Relaxed crystal structures

InTe (P-6m2), relaxed in r2SCAN+rVV10:
{"group": "P-6m2", "cell": {"a": 4.312, "c": 17.773}, "sites": [["In", "2g", 0, 0, 0.0782], ["In", "2h", "1/3", "2/3", 0.4218], ["Te", "2i", "2/3", "1/3", 0.1559], ["Te", "2g", 0, 0, 0.3443]]}

InTe (P63/mmc), relaxed in r2SCAN+rVV10:
{"group": "P6_3/mmc", "cell": {"a": 4.319, "c": 17.637}, "sites": [["In", "4e", 0, 0, 0.1712], ["Te", "4f", "1/3", "2/3", 0.0933]]}

InGaTe2 (P63mc), relaxed in r2SCAN+rVV10:
{"group": "P6_3mc", "cell": {"a": 4.189, "c": 17.295}, "sites": [["Ga", "2a", 0, 0, 0.1643], ["In", "2a", 0, 0, 0.3151], ["Te", "2b", "1/3", "2/3", 0.0943], ["Te", "2b", "1/3", "2/3", 0.3985]]}

InAlTe2 (P63mc), relaxed in r2SCAN+rVV10:
{"group": "P6_3mc", "cell": {"a": 4.189, "c": 17.511}, "sites": [["Al", "2a", 0, 0, 0.1625], ["In", "2a", 0, 0, 0.3142], ["Te", "2b", "1/3", "2/3", 0.0937], ["Te", "2b", "1/3", "2/3", 0.3973]]}

InGaTe2 (Pbca), relaxed in r2SCAN+rVV10:
{"group": "Pbca", "cell": {"a": 8.398, "b": 7.249, "c": 17.301}, "sites": [["Ga", "8c", 0.8727, 0.248, 0.1697], ["In", "8c", 0.3767, 0.2508, 0.1795], ["Te", "8c", 0.8675, 0.5752, 0.0993], ["Te", "8c", 0.3829, 0.5912, 0.0975]]}

InGaTe2 (P21/c), relaxed in r2SCAN+rVV10:
{"group": "P2_1/c", "cell": {"a": 8.609, "b": 8.432, "c": 7.28, "beta": 90.05}, "sites": [["Ga", "4e", 0.3406, 0.8729, 0.2475], ["In", "4e", 0.3572, 0.3768, 0.2528], ["Te", "4e", 0.1999, 0.8671, 0.5745], ["Te", "4e", 0.1941, 0.3831, 0.593]]}

InGaTe2 (Pnma), relaxed in r2SCAN+rVV10:
{"group": "Pnma", "cell": {"a": 17.311, "b": 4.181, "c": 7.269}, "sites": [["Ga", "4c", 0.1677, 0.25, 0.253], ["In", "4c", 0.1816, 0.75, 0.7496], ["Te", "4c", 0.0977, 0.25, 0.5778], ["Te", "4c", 0.0987, 0.75, 0.09]]}

InGaTeSe (P63mc), relaxed in r2SCAN+rVV10:
{"group": "P6_3mc", "cell": {"a": 4.049, "c": 16.777}, "sites": [["Ga", "2a", 0, 0, 0.1728], ["In", "2a", 0, 0, 0.3284], ["Te", "2b", "1/3", "2/3", 0.0974], ["Se", "2b", "1/3", "2/3", 0.4033]]}

InGeAsS (P63mc), relaxed in r2SCAN+rVV10:
{"group": "P6_3mc", "cell": {"a": 3.811, "c": 15.987}, "sites": [["Ge", "2a", 0, 0, 0.1654], ["In", "2a", 0, 0, 0.3299], ["As", "2b", "1/3", "2/3", 0.0959], ["S", "2b", "1/3", "2/3", 0.4052]]}

InGaTe2 (Pnma), relaxed in r2SCAN+rVV10:
{"group": "Pbnm", "cell": {"a": 8.419, "b": 7.269, "c": 17.234}, "sites": [["Ga", "8d", 0.8764, 0.2485, 0.1787], ["In", "8d", 0.3757, 0.2595, 0.1703], ["Te", "8d", 0.8594, 0.572, 0.105], ["Te", "8d", 0.3895, 0.604, 0.0933]]}

InGaTe2 (C2/c), relaxed in r2SCAN+rVV10:
{"group": "C2/c", "cell": {"a": 17.171, "b": 8.466, "c": 7.286, "beta": 89.77}, "sites": [["Ga", "8f", 0.9287, 0.6251, 0.2503], ["In", "8f", 0.9202, 0.1265, 0.2544], ["Te", "8f", 0.854, 0.6082, 0.5727], ["Te", "8f", 0.8448, 0.1408, 0.602]]}
